Relaxed structures from a DFT study of an adlayer of N(CH3)2 on Si-terminated C49-TiSi2(021) (axes a < c < b)

They can include metastable forms and reference structures, such as a clean host or a free molecule. Learned potentials proposed many of the starting structures, and made any amorphous part.

A slab (C2H6NSi60Ti30), relaxed in rev-vdW-DF2 with the first 50 atoms held:
99
Lattice="11.7086 0 0 -1.6479 11.592 0 0 0 25" pbc="T T F"
Si 1.822 2.099 6
Si 10.859 4.418 6
Si 8.188 6.736 6
Si 5.517 9.055 6
Si 2.845 11.373 6
Si 8.806 2.053 6.371
Si 6.135 4.371 6.371
Si 3.464 6.689 6.371
Si 0.793 9.008 6.371
Si 9.83 11.326 6.371
Ti 7.108 0.096 7.026
Ti 4.437 2.414 7.026
Ti 1.766 4.732 7.026
Ti -0.906 7.051 7.026
Ti 8.132 9.369 7.026
Ti 11.299 2.226 7.299
Ti 8.627 4.544 7.299
Ti 5.956 6.863 7.299
Ti 3.285 9.181 7.299
Ti 0.614 11.499 7.299
Si 9.6 0.269 7.954
Si 6.929 2.587 7.954
Si 4.258 4.906 7.954
Si 1.586 7.224 7.954
Si -1.085 9.543 7.954
Si 4.876 0.222 8.325
Si 2.205 2.541 8.325
Si -0.466 4.859 8.325
Si 8.571 7.177 8.325
Si 5.9 9.496 8.325
Si 0.732 0.844 9.162
Si 9.77 3.162 9.162
Si 7.098 5.481 9.162
Si 4.427 7.799 9.162
Si 1.756 10.117 9.162
Si 7.717 0.797 9.533
Si 5.045 3.115 9.533
Si 2.374 5.434 9.533
Si -0.297 7.752 9.533
Si 8.74 10.07 9.533
Ti 3.347 1.158 10.188
Ti 0.676 3.477 10.188
Ti 9.713 5.795 10.188
Ti 7.042 8.114 10.188
Ti 4.371 10.432 10.188
Ti 10.209 0.97 10.46
Ti 7.538 3.289 10.46
Ti 4.866 5.607 10.46
Ti 2.195 7.926 10.46
Ti -0.476 10.244 10.46
Si 5.836 1.341 11.127
Si 3.178 3.648 11.127
Si 0.506 5.972 11.126
Si 6.864 10.615 11.126
Si 9.547 8.302 11.152
Si 1.146 1.31 11.508
Si 10.18 3.63 11.505
Si 7.48 5.921 11.492
Si 4.832 8.272 11.505
Si 2.159 10.592 11.508
Si 8.707 1.936 12.32
Si 6.029 4.248 12.333
Si 3.362 6.575 12.32
Si 0.681 8.896 12.331
Si 9.734 11.2 12.331
Si 3.918 1.817 12.809
Si 1.277 4.124 12.769
Si 10.314 6.45 12.823
Si 7.605 8.801 12.823
Si 4.926 11.118 12.77
Ti 11.252 2.161 13.311
Ti 8.587 4.468 13.335
Ti 5.885 6.812 13.336
Ti 3.227 9.126 13.312
Ti 0.557 11.435 13.337
Ti 6.453 2.045 13.61
Ti 3.787 4.359 13.61
Ti 1.128 6.664 13.594
Ti 7.462 11.329 13.594
Ti 10.14 8.986 13.733
Si -0.506 4.674 14.312
Si 8.385 6.963 14.266
Si 5.722 9.431 14.312
Si 4.791 0.118 14.367
Si 2.114 2.442 14.367
Si 8.885 2.144 14.638
Si 3.542 6.78 14.638
Si 0.908 9.096 14.638
Si 9.902 11.453 14.638
Si 6.214 4.462 14.654
N 9.231 7.936 15.587
H -0.858 6.572 15.908
H 7.657 9.351 15.909
C 10.145 7.184 16.48
C 8.363 8.739 16.481
H -0.986 7.903 17.082
H 8.997 9.413 17.078
H 9.568 6.527 17.156
H 7.795 8.078 17.161

A slab (C2H6NSi60Ti30), relaxed in rev-vdW-DF2 with the first 50 atoms held:
99
Lattice="11.7086 0 0 -1.6479 11.592 0 0 0 25" pbc="T T F"
Si 1.822 2.099 6
Si 10.859 4.418 6
Si 8.188 6.736 6
Si 5.517 9.055 6
Si 2.845 11.373 6
Si 8.806 2.053 6.371
Si 6.135 4.371 6.371
Si 3.464 6.689 6.371
Si 0.793 9.008 6.371
Si 9.83 11.326 6.371
Ti 7.108 0.096 7.026
Ti 4.437 2.414 7.026
Ti 1.766 4.732 7.026
Ti -0.906 7.051 7.026
Ti 8.132 9.369 7.026
Ti 11.299 2.226 7.299
Ti 8.627 4.544 7.299
Ti 5.956 6.863 7.299
Ti 3.285 9.181 7.299
Ti 0.614 11.499 7.299
Si 9.6 0.269 7.954
Si 6.929 2.587 7.954
Si 4.258 4.906 7.954
Si 1.586 7.224 7.954
Si -1.085 9.543 7.954
Si 4.876 0.222 8.325
Si 2.205 2.541 8.325
Si -0.466 4.859 8.325
Si 8.571 7.177 8.325
Si 5.9 9.496 8.325
Si 0.732 0.844 9.162
Si 9.77 3.162 9.162
Si 7.098 5.481 9.162
Si 4.427 7.799 9.162
Si 1.756 10.117 9.162
Si 7.717 0.797 9.533
Si 5.045 3.115 9.533
Si 2.374 5.434 9.533
Si -0.297 7.752 9.533
Si 8.74 10.07 9.533
Ti 3.347 1.158 10.188
Ti 0.676 3.477 10.188
Ti 9.713 5.795 10.188
Ti 7.042 8.114 10.188
Ti 4.371 10.432 10.188
Ti 10.209 0.97 10.46
Ti 7.538 3.289 10.46
Ti 4.866 5.607 10.46
Ti 2.195 7.926 10.46
Ti -0.476 10.244 10.46
Si 5.84 1.34 11.133
Si 3.174 3.66 11.135
Si 0.507 5.975 11.136
Si 9.541 8.289 11.136
Si 6.866 10.607 11.137
Si 1.149 1.323 11.518
Si 10.187 3.644 11.517
Si 7.515 5.959 11.517
Si 4.839 8.273 11.516
Si 2.17 10.6 11.515
Si 8.714 1.946 12.326
Si 6.04 4.263 12.319
Si 0.7 8.896 12.315
Si 9.736 11.217 12.325
Si 3.39 6.607 12.371
Si 3.922 1.821 12.822
Si 1.257 4.139 12.805
Si 10.294 6.459 12.823
Si 7.625 8.776 12.814
Si 4.943 11.109 12.801
Ti 11.247 2.168 13.333
Ti 8.578 4.489 13.341
Ti 5.912 6.805 13.326
Ti 3.239 9.134 13.323
Ti 0.564 11.439 13.342
Ti 6.457 2.05 13.613
Ti 3.776 4.377 13.604
Ti 1.15 6.67 13.6
Ti 10.164 9.002 13.613
Ti 7.48 11.319 13.613
Si 5.788 9.392 14.322
Si 4.794 0.123 14.366
Si 2.122 2.446 14.363
Si -0.534 4.766 14.364
Si 8.492 7.077 14.361
Si 8.887 2.143 14.641
Si 6.193 4.463 14.636
Si 0.892 9.075 14.628
Si 9.904 11.419 14.639
Si 3.483 6.669 14.843
H 5.878 6.802 16.471
N 3.786 7.047 16.518
H 1.725 7.116 16.956
C 5.099 7.279 17.085
H 5.341 8.36 17.145
C 2.687 7.402 17.404
H 2.664 8.489 17.613
H 5.15 6.856 18.104
H 2.792 6.87 18.365

A slab (C4H12N2Si60Ti30), relaxed in rev-vdW-DF2 with the first 50 atoms held:
108
Lattice="11.7086 0 0 -1.6479 11.592 0 0 0 25" pbc="T T F"
Si 1.822 2.099 6
Si 10.859 4.418 6
Si 8.188 6.736 6
Si 5.517 9.055 6
Si 2.845 11.373 6
Si 8.806 2.053 6.371
Si 6.135 4.371 6.371
Si 3.464 6.689 6.371
Si 0.793 9.008 6.371
Si 9.83 11.326 6.371
Ti 7.108 0.096 7.026
Ti 4.437 2.414 7.026
Ti 1.766 4.732 7.026
Ti -0.906 7.051 7.026
Ti 8.132 9.369 7.026
Ti 11.299 2.226 7.299
Ti 8.627 4.544 7.299
Ti 5.956 6.863 7.299
Ti 3.285 9.181 7.299
Ti 0.614 11.499 7.299
Si 9.6 0.269 7.954
Si 6.929 2.587 7.954
Si 4.258 4.906 7.954
Si 1.586 7.224 7.954
Si -1.085 9.543 7.954
Si 4.876 0.222 8.325
Si 2.205 2.541 8.325
Si -0.466 4.859 8.325
Si 8.571 7.177 8.325
Si 5.9 9.496 8.325
Si 0.732 0.844 9.162
Si 9.77 3.162 9.162
Si 7.098 5.481 9.162
Si 4.427 7.799 9.162
Si 1.756 10.117 9.162
Si 7.717 0.797 9.533
Si 5.045 3.115 9.533
Si 2.374 5.434 9.533
Si -0.297 7.752 9.533
Si 8.74 10.07 9.533
Ti 3.347 1.158 10.188
Ti 0.676 3.477 10.188
Ti 9.713 5.795 10.188
Ti 7.042 8.114 10.188
Ti 4.371 10.432 10.188
Ti 10.209 0.97 10.46
Ti 7.538 3.289 10.46
Ti 4.866 5.607 10.46
Ti 2.195 7.926 10.46
Ti -0.476 10.244 10.46
Si 5.857 1.339 11.144
Si 3.173 3.656 11.115
Si 0.501 5.987 11.143
Si 9.541 8.289 11.117
Si 6.864 10.613 11.117
Si 1.133 1.305 11.495
Si 10.139 3.599 11.486
Si 7.501 5.94 11.498
Si 4.825 8.262 11.498
Si 2.136 10.544 11.486
Si 8.679 1.924 12.339
Si 6.028 4.234 12.323
Si 3.344 6.564 12.323
Si 0.683 8.864 12.339
Si 9.721 11.2 12.314
Si 7.621 8.781 12.726
Si 3.936 1.826 12.784
Si 1.254 4.154 12.784
Si 10.268 6.476 12.821
Si 4.966 11.077 12.821
Ti 11.249 2.149 13.31
Ti 8.546 4.487 13.336
Ti 5.9 6.798 13.286
Ti 3.239 9.092 13.336
Ti 0.545 11.44 13.309
Ti 3.778 4.353 13.572
Ti 10.131 9.004 13.591
Ti 7.488 11.297 13.591
Ti 6.442 2.022 13.729
Ti 1.096 6.663 13.728
Si 2.065 2.38 14.245
Si 11.045 4.632 14.259
Si 8.381 7.112 14.315
Si 5.862 9.299 14.315
Si 3.031 11.587 14.259
Si 6.202 4.496 14.633
Si 3.578 6.773 14.632
Si 9.906 11.414 14.634
Si 8.922 2.139 14.652
Si 0.862 9.135 14.651
N 5.525 0.971 15.581
N 0.184 5.608 15.581
H 3.955 2.386 15.897
H 1.806 4.252 15.899
H 10.314 7.016 15.901
H 5.493 11.198 15.902
C 6.435 0.218 16.474
C 4.658 1.774 16.473
C 1.101 4.863 16.474
C -0.688 6.405 16.473
H 7.015 0.936 17.077
H 5.292 2.447 17.073
H 1.678 5.586 17.073
H -0.059 7.081 17.075
H 4.21 11.153 17.149
H 4.086 1.114 17.151
H 0.529 4.205 17.153
H 10.451 5.742 17.15

A slab (C4H12N2Si60Ti30), relaxed in rev-vdW-DF2 with the first 50 atoms held:
108
Lattice="11.7086 0 0 -1.6479 11.592 0 0 0 25" pbc="T T F"
Si 1.822 2.099 6
Si 10.859 4.418 6
Si 8.188 6.736 6
Si 5.517 9.055 6
Si 2.845 11.373 6
Si 8.806 2.053 6.371
Si 6.135 4.371 6.371
Si 3.464 6.689 6.371
Si 0.793 9.008 6.371
Si 9.83 11.326 6.371
Ti 7.108 0.096 7.026
Ti 4.437 2.414 7.026
Ti 1.766 4.732 7.026
Ti -0.906 7.051 7.026
Ti 8.132 9.369 7.026
Ti 11.299 2.226 7.299
Ti 8.627 4.544 7.299
Ti 5.956 6.863 7.299
Ti 3.285 9.181 7.299
Ti 0.614 11.499 7.299
Si 9.6 0.269 7.954
Si 6.929 2.587 7.954
Si 4.258 4.906 7.954
Si 1.586 7.224 7.954
Si -1.085 9.543 7.954
Si 4.876 0.222 8.325
Si 2.205 2.541 8.325
Si -0.466 4.859 8.325
Si 8.571 7.177 8.325
Si 5.9 9.496 8.325
Si 0.732 0.844 9.162
Si 9.77 3.162 9.162
Si 7.098 5.481 9.162
Si 4.427 7.799 9.162
Si 1.756 10.117 9.162
Si 7.717 0.797 9.533
Si 5.045 3.115 9.533
Si 2.374 5.434 9.533
Si -0.297 7.752 9.533
Si 8.74 10.07 9.533
Ti 3.347 1.158 10.188
Ti 0.676 3.477 10.188
Ti 9.713 5.795 10.188
Ti 7.042 8.114 10.188
Ti 4.371 10.432 10.188
Ti 10.209 0.97 10.46
Ti 7.538 3.289 10.46
Ti 4.866 5.607 10.46
Ti 2.195 7.926 10.46
Ti -0.476 10.244 10.46
Si 5.837 1.34 11.127
Si 3.162 3.66 11.13
Si 0.507 5.972 11.128
Si 9.549 8.292 11.123
Si 6.88 10.617 11.149
Si 1.135 1.318 11.511
Si 10.186 3.629 11.51
Si 7.508 5.948 11.508
Si 4.812 8.237 11.492
Si 2.157 10.586 11.505
Si 8.71 1.926 12.331
Si 6.032 4.25 12.319
Si 3.351 6.563 12.323
Si 9.717 11.209 12.325
Si 0.71 8.911 12.358
Si 3.898 1.843 12.782
Si 1.243 4.137 12.825
Si 10.311 6.443 12.765
Si 7.643 8.763 12.83
Si 4.946 11.116 12.806
Ti 11.242 2.159 13.341
Ti 8.579 4.476 13.309
Ti 5.91 6.781 13.34
Ti 3.224 9.134 13.317
Ti 0.553 11.442 13.303
Ti 6.439 2.047 13.592
Ti 3.779 4.37 13.611
Ti 1.097 6.71 13.598
Ti 10.174 8.972 13.589
Ti 7.469 11.301 13.726
Si 4.707 0.115 14.274
Si 8.533 6.989 14.311
Si 5.711 9.28 14.257
Si 2.112 2.437 14.365
Si -0.558 4.776 14.371
Si 8.875 2.179 14.639
Si 6.214 4.453 14.635
Si 3.515 6.796 14.641
Si 9.943 11.395 14.633
Si 0.763 9.028 14.831
N 6.553 10.253 15.583
H 6.618 0.063 15.904
H 8.179 8.898 15.899
N 1.063 9.361 16.521
C 7.47 9.505 16.473
C 5.68 11.047 16.476
H 0.569 11.408 16.499
H 1.38 7.318 16.941
H 7.956 0.133 17.078
H 6.899 8.841 17.148
H 8.045 10.225 17.077
C 1.139 10.685 17.102
H 5.115 10.382 17.155
H 2.184 11.059 17.157
C 1.559 8.305 17.392
H 2.646 8.404 17.584
H 0.723 10.675 18.124
H 1.036 8.341 18.364

A slab (C6H18N3Si60Ti30), relaxed in rev-vdW-DF2 with the first 50 atoms held:
117
Lattice="11.7086 0 0 -1.6479 11.592 0 0 0 25" pbc="T T F"
Si 1.822 2.099 6
Si 10.859 4.418 6
Si 8.188 6.736 6
Si 5.517 9.055 6
Si 2.845 11.373 6
Si 8.806 2.053 6.371
Si 6.135 4.371 6.371
Si 3.464 6.689 6.371
Si 0.793 9.008 6.371
Si 9.83 11.326 6.371
Ti 7.108 0.096 7.026
Ti 4.437 2.414 7.026
Ti 1.766 4.732 7.026
Ti -0.906 7.051 7.026
Ti 8.132 9.369 7.026
Ti 11.299 2.226 7.299
Ti 8.627 4.544 7.299
Ti 5.956 6.863 7.299
Ti 3.285 9.181 7.299
Ti 0.614 11.499 7.299
Si 9.6 0.269 7.954
Si 6.929 2.587 7.954
Si 4.258 4.906 7.954
Si 1.586 7.224 7.954
Si -1.085 9.543 7.954
Si 4.876 0.222 8.325
Si 2.205 2.541 8.325
Si -0.466 4.859 8.325
Si 8.571 7.177 8.325
Si 5.9 9.496 8.325
Si 0.732 0.844 9.162
Si 9.77 3.162 9.162
Si 7.098 5.481 9.162
Si 4.427 7.799 9.162
Si 1.756 10.117 9.162
Si 7.717 0.797 9.533
Si 5.045 3.115 9.533
Si 2.374 5.434 9.533
Si -0.297 7.752 9.533
Si 8.74 10.07 9.533
Ti 3.347 1.158 10.188
Ti 0.676 3.477 10.188
Ti 9.713 5.795 10.188
Ti 7.042 8.114 10.188
Ti 4.371 10.432 10.188
Ti 10.209 0.97 10.46
Ti 7.538 3.289 10.46
Ti 4.866 5.607 10.46
Ti 2.195 7.926 10.46
Ti -0.476 10.244 10.46
Si 5.856 1.339 11.136
Si 3.171 3.655 11.108
Si 0.5 5.992 11.143
Si 9.532 8.291 11.146
Si 6.87 10.606 11.122
Si 1.134 1.307 11.488
Si 10.137 3.599 11.482
Si 7.477 5.914 11.48
Si 4.82 8.264 11.488
Si 2.139 10.549 11.479
Si 8.679 1.914 12.335
Si 6.014 4.214 12.3
Si 3.337 6.562 12.316
Si 0.692 8.865 12.327
Si 9.72 11.205 12.301
Si 3.942 1.827 12.773
Si 1.258 4.153 12.765
Si 7.622 8.762 12.84
Si 4.963 11.091 12.8
Si 10.293 6.486 12.884
Ti 11.253 2.161 13.299
Ti 8.548 4.472 13.33
Ti 5.863 6.786 13.253
Ti 3.243 9.1 13.326
Ti 0.557 11.451 13.299
Ti 3.775 4.351 13.56
Ti 10.173 9.04 13.558
Ti 7.488 11.301 13.586
Ti 6.442 2.023 13.715
Ti 1.115 6.658 13.719
Si 2.07 2.376 14.222
Si 4.681 0 14.252
Si -0.638 4.62 14.275
Si 8.299 6.944 14.335
Si 5.778 9.335 14.294
Si 8.922 2.144 14.65
Si 6.189 4.495 14.595
Si 3.592 6.773 14.628
Si 0.881 9.144 14.637
Si 9.925 11.448 14.612
N 5.523 0.981 15.577
N 0.28 5.585 15.572
H 3.946 2.391 15.878
H 1.858 4.18 15.89
H 10.471 7.04 15.891
H 5.498 11.222 15.912
H 8.588 9.296 15.982
N 8.154 7.228 16.061
C 6.435 0.242 16.477
C 4.651 1.787 16.46
C 1.183 4.825 16.463
C -0.53 6.437 16.463
H 7.826 5.2 16.572
C 8.346 8.511 16.712
H 1.795 5.539 17.039
C 7.791 6.202 17.023
H 0.141 7.115 17.015
H 7.006 0.969 17.078
H 4.08 1.131 17.144
H 5.281 2.468 17.055
H 0.599 4.198 17.162
H 10.622 5.815 17.188
H 7.425 8.825 17.242
H 4.212 11.176 17.156
H 6.772 6.374 17.424
H 9.166 8.462 17.458
H 8.493 6.211 17.878

A slab (C6H18N3Si60Ti30), relaxed in rev-vdW-DF2 with the first 50 atoms held:
117
Lattice="11.7086 0 0 -1.6479 11.592 0 0 0 25" pbc="T T F"
Si 1.822 2.099 6
Si 10.859 4.418 6
Si 8.188 6.736 6
Si 5.517 9.055 6
Si 2.845 11.373 6
Si 8.806 2.053 6.371
Si 6.135 4.371 6.371
Si 3.464 6.689 6.371
Si 0.793 9.008 6.371
Si 9.83 11.326 6.371
Ti 7.108 0.096 7.026
Ti 4.437 2.414 7.026
Ti 1.766 4.732 7.026
Ti -0.906 7.051 7.026
Ti 8.132 9.369 7.026
Ti 11.299 2.226 7.299
Ti 8.627 4.544 7.299
Ti 5.956 6.863 7.299
Ti 3.285 9.181 7.299
Ti 0.614 11.499 7.299
Si 9.6 0.269 7.954
Si 6.929 2.587 7.954
Si 4.258 4.906 7.954
Si 1.586 7.224 7.954
Si -1.085 9.543 7.954
Si 4.876 0.222 8.325
Si 2.205 2.541 8.325
Si -0.466 4.859 8.325
Si 8.571 7.177 8.325
Si 5.9 9.496 8.325
Si 0.732 0.844 9.162
Si 9.77 3.162 9.162
Si 7.098 5.481 9.162
Si 4.427 7.799 9.162
Si 1.756 10.117 9.162
Si 7.717 0.797 9.533
Si 5.045 3.115 9.533
Si 2.374 5.434 9.533
Si -0.297 7.752 9.533
Si 8.74 10.07 9.533
Ti 3.347 1.158 10.188
Ti 0.676 3.477 10.188
Ti 9.713 5.795 10.188
Ti 7.042 8.114 10.188
Ti 4.371 10.432 10.188
Ti 10.209 0.97 10.46
Ti 7.538 3.289 10.46
Ti 4.866 5.607 10.46
Ti 2.195 7.926 10.46
Ti -0.476 10.244 10.46
Si 5.858 1.336 11.143
Si 3.172 3.654 11.117
Si 0.498 5.989 11.143
Si 9.543 8.294 11.114
Si 6.869 10.614 11.116
Si 1.13 1.301 11.496
Si 10.137 3.6 11.487
Si 7.501 5.94 11.5
Si 4.824 8.264 11.501
Si 2.135 10.543 11.489
Si 8.678 1.917 12.331
Si 6.025 4.232 12.322
Si 3.343 6.562 12.325
Si 0.677 8.86 12.335
Si 9.733 11.218 12.342
Si 7.622 8.778 12.724
Si 3.935 1.824 12.787
Si 1.252 4.155 12.78
Si 10.262 6.475 12.829
Si 4.971 11.072 12.832
Ti 11.248 2.156 13.293
Ti 8.543 4.479 13.34
Ti 5.896 6.795 13.283
Ti 3.234 9.092 13.343
Ti 0.544 11.435 13.303
Ti 3.773 4.348 13.574
Ti 10.119 9.011 13.584
Ti 7.517 11.285 13.583
Ti 6.448 2.02 13.719
Ti 1.091 6.661 13.725
Si 2.042 2.362 14.224
Si 4.685 0.001 14.256
Si 11.044 4.629 14.253
Si 8.376 7.114 14.316
Si 5.874 9.297 14.319
Si 8.936 2.115 14.641
Si 6.195 4.495 14.629
Si 3.577 6.769 14.634
Si 0.842 9.131 14.649
Si 9.851 11.298 14.813
N 5.535 0.982 15.579
N 0.183 5.6 15.58
H 3.938 2.367 15.895
H 1.798 4.235 15.891
H 10.318 7.013 15.901
H 5.501 11.209 15.898
N 0.022 0.003 16.526
C 6.448 0.235 16.471
C 4.682 1.8 16.468
C 1.098 4.851 16.469
C -0.687 6.398 16.472
H 0.47 11.56 16.529
H 8.023 11.421 16.909
H 5.318 2.518 17.011
C 1.285 0.364 17.129
H 7.031 0.958 17.067
H 1.682 5.569 17.067
H 10.449 5.736 17.149
H -0.055 7.071 17.075
H 4.162 1.157 17.201
H 1.422 1.465 17.199
H 0.524 4.195 17.15
H 4.227 11.175 17.156
C 10.575 0.256 17.368
H 10.398 1.34 17.526
H -0.293 11.536 18.149
H 9.069 11.376 18.357

A slab (C6H18N3Si60Ti30), relaxed in rev-vdW-DF2 with the first 50 atoms held:
117
Lattice="11.7086 0 0 -1.6479 11.592 0 0 0 25" pbc="T T F"
Si 1.822 2.099 6
Si 10.859 4.418 6
Si 8.188 6.736 6
Si 5.517 9.055 6
Si 2.845 11.373 6
Si 8.806 2.053 6.371
Si 6.135 4.371 6.371
Si 3.464 6.689 6.371
Si 0.793 9.008 6.371
Si 9.83 11.326 6.371
Ti 7.108 0.096 7.026
Ti 4.437 2.414 7.026
Ti 1.766 4.732 7.026
Ti -0.906 7.051 7.026
Ti 8.132 9.369 7.026
Ti 11.299 2.226 7.299
Ti 8.627 4.544 7.299
Ti 5.956 6.863 7.299
Ti 3.285 9.181 7.299
Ti 0.614 11.499 7.299
Si 9.6 0.269 7.954
Si 6.929 2.587 7.954
Si 4.258 4.906 7.954
Si 1.586 7.224 7.954
Si -1.085 9.543 7.954
Si 4.876 0.222 8.325
Si 2.205 2.541 8.325
Si -0.466 4.859 8.325
Si 8.571 7.177 8.325
Si 5.9 9.496 8.325
Si 0.732 0.844 9.162
Si 9.77 3.162 9.162
Si 7.098 5.481 9.162
Si 4.427 7.799 9.162
Si 1.756 10.117 9.162
Si 7.717 0.797 9.533
Si 5.045 3.115 9.533
Si 2.374 5.434 9.533
Si -0.297 7.752 9.533
Si 8.74 10.07 9.533
Ti 3.347 1.158 10.188
Ti 0.676 3.477 10.188
Ti 9.713 5.795 10.188
Ti 7.042 8.114 10.188
Ti 4.371 10.432 10.188
Ti 10.209 0.97 10.46
Ti 7.538 3.289 10.46
Ti 4.866 5.607 10.46
Ti 2.195 7.926 10.46
Ti -0.476 10.244 10.46
Si 5.858 1.342 11.143
Si 3.18 3.659 11.115
Si 0.504 5.985 11.141
Si 9.538 8.288 11.118
Si 6.863 10.614 11.118
Si 1.133 1.306 11.497
Si 10.137 3.598 11.491
Si 7.496 5.933 11.499
Si 4.825 8.264 11.499
Si 2.137 10.544 11.487
Si 8.674 1.92 12.334
Si 3.344 6.559 12.31
Si 0.681 8.863 12.339
Si 9.72 11.199 12.316
Si 6.043 4.256 12.36
Si 7.617 8.783 12.73
Si 3.938 1.826 12.781
Si 1.26 4.151 12.789
Si 10.272 6.472 12.817
Si 4.965 11.073 12.834
Ti 11.249 2.149 13.318
Ti 8.543 4.484 13.331
Ti 5.901 6.801 13.276
Ti 3.236 9.085 13.337
Ti 0.547 11.438 13.307
Ti 3.806 4.345 13.568
Ti 10.129 8.998 13.591
Ti 7.485 11.299 13.594
Ti 6.422 2.045 13.708
Ti 1.102 6.662 13.718
Si 2.077 2.384 14.246
Si -0.655 4.638 14.256
Si 8.376 7.089 14.287
Si 5.854 9.293 14.316
Si 3.043 11.587 14.254
Si 8.896 2.14 14.645
Si 3.588 6.755 14.614
Si 0.857 9.136 14.65
Si 9.909 11.41 14.635
Si 6.137 4.406 14.83
N 5.505 0.955 15.596
N 0.201 5.617 15.576
H 1.83 4.269 15.888
H 10.305 6.994 15.904
H 5.52 11.23 15.879
H 3.887 2.3 15.961
C 6.451 0.221 16.466
C 4.617 1.701 16.517
H 8.461 4.511 16.529
N 6.376 4.761 16.538
C 1.123 4.876 16.465
C -0.656 6.425 16.47
H 4.315 4.943 16.929
H -0.024 7.144 17.017
H 7.015 0.951 17.07
H 5.237 2.38 17.125
H 0.557 4.213 17.146
C 7.678 5.013 17.119
H 1.695 5.604 17.065
H 7.921 6.097 17.143
H 4.257 11.13 17.143
H 4.077 1.004 17.184
H 10.536 5.775 17.2
C 5.28 5.234 17.367
H 5.287 6.339 17.476
H 7.716 4.629 18.155
H 5.35 4.792 18.378

A slab (C6H18N3Si60Ti30), relaxed in rev-vdW-DF2 with the first 50 atoms held:
117
Lattice="11.7086 0 0 -1.6479 11.592 0 0 0 25" pbc="T T F"
Si 1.822 2.099 6
Si 10.859 4.418 6
Si 8.188 6.736 6
Si 5.517 9.055 6
Si 2.845 11.373 6
Si 8.806 2.053 6.371
Si 6.135 4.371 6.371
Si 3.464 6.689 6.371
Si 0.793 9.008 6.371
Si 9.83 11.326 6.371
Ti 7.108 0.096 7.026
Ti 4.437 2.414 7.026
Ti 1.766 4.732 7.026
Ti -0.906 7.051 7.026
Ti 8.132 9.369 7.026
Ti 11.299 2.226 7.299
Ti 8.627 4.544 7.299
Ti 5.956 6.863 7.299
Ti 3.285 9.181 7.299
Ti 0.614 11.499 7.299
Si 9.6 0.269 7.954
Si 6.929 2.587 7.954
Si 4.258 4.906 7.954
Si 1.586 7.224 7.954
Si -1.085 9.543 7.954
Si 4.876 0.222 8.325
Si 2.205 2.541 8.325
Si -0.466 4.859 8.325
Si 8.571 7.177 8.325
Si 5.9 9.496 8.325
Si 0.732 0.844 9.162
Si 9.77 3.162 9.162
Si 7.098 5.481 9.162
Si 4.427 7.799 9.162
Si 1.756 10.117 9.162
Si 7.717 0.797 9.533
Si 5.045 3.115 9.533
Si 2.374 5.434 9.533
Si -0.297 7.752 9.533
Si 8.74 10.07 9.533
Ti 3.347 1.158 10.188
Ti 0.676 3.477 10.188
Ti 9.713 5.795 10.188
Ti 7.042 8.114 10.188
Ti 4.371 10.432 10.188
Ti 10.209 0.97 10.46
Ti 7.538 3.289 10.46
Ti 4.866 5.607 10.46
Ti 2.195 7.926 10.46
Ti -0.476 10.244 10.46
Si 5.845 1.353 11.141
Si 3.179 3.656 11.118
Si 0.498 5.974 11.119
Si 9.55 8.291 11.144
Si 6.868 10.61 11.117
Si 1.135 1.307 11.499
Si 10.162 3.627 11.504
Si 7.478 5.905 11.497
Si 4.83 8.258 11.496
Si 2.126 10.553 11.486
Si 8.682 1.925 12.321
Si 3.35 6.556 12.302
Si 0.663 8.876 12.337
Si 9.723 11.192 12.323
Si 6.043 4.248 12.379
Si 1.254 4.145 12.742
Si 3.903 1.838 12.818
Si 10.301 6.439 12.823
Si 7.632 8.773 12.786
Si 4.95 11.104 12.791
Ti 11.24 2.162 13.293
Ti 8.569 4.454 13.35
Ti 5.888 6.804 13.307
Ti 3.235 9.096 13.305
Ti 0.533 11.439 13.328
Ti 3.799 4.356 13.581
Ti 1.124 6.663 13.591
Ti 7.472 11.305 13.574
Ti 6.416 2.044 13.706
Ti 10.135 8.982 13.722
Si 5.761 9.326 14.243
Si 3.041 11.58 14.244
Si 2.031 2.483 14.318
Si -0.517 4.668 14.315
Si 8.376 6.941 14.287
Si 8.894 2.13 14.629
Si 3.552 6.756 14.616
Si 0.911 9.105 14.645
Si 9.902 11.454 14.631
Si 6.139 4.406 14.854
N 5.505 0.938 15.591
N 9.245 7.957 15.581
H -0.831 6.609 15.898
H 7.645 9.337 15.902
H 5.53 11.227 15.863
H 3.89 2.287 15.969
C 6.455 0.205 16.457
C 4.607 1.664 16.517
C 10.211 7.268 16.466
C 8.384 8.763 16.474
H 8.411 4.448 16.613
N 6.319 4.689 16.578
H 4.246 4.935 16.875
H -0.879 8.026 16.974
H 9.015 9.472 17.035
H 7.01 0.935 17.069
H 4.267 11.101 17.125
H 4.051 0.953 17.156
H 5.22 2.319 17.155
H 9.683 6.669 17.227
H 7.85 8.11 17.19
C 7.582 4.718 17.284
C 5.196 5.084 17.408
H 7.786 5.724 17.702
H 5.26 6.151 17.705
H 7.577 4.006 18.133
H 5.169 4.479 18.335
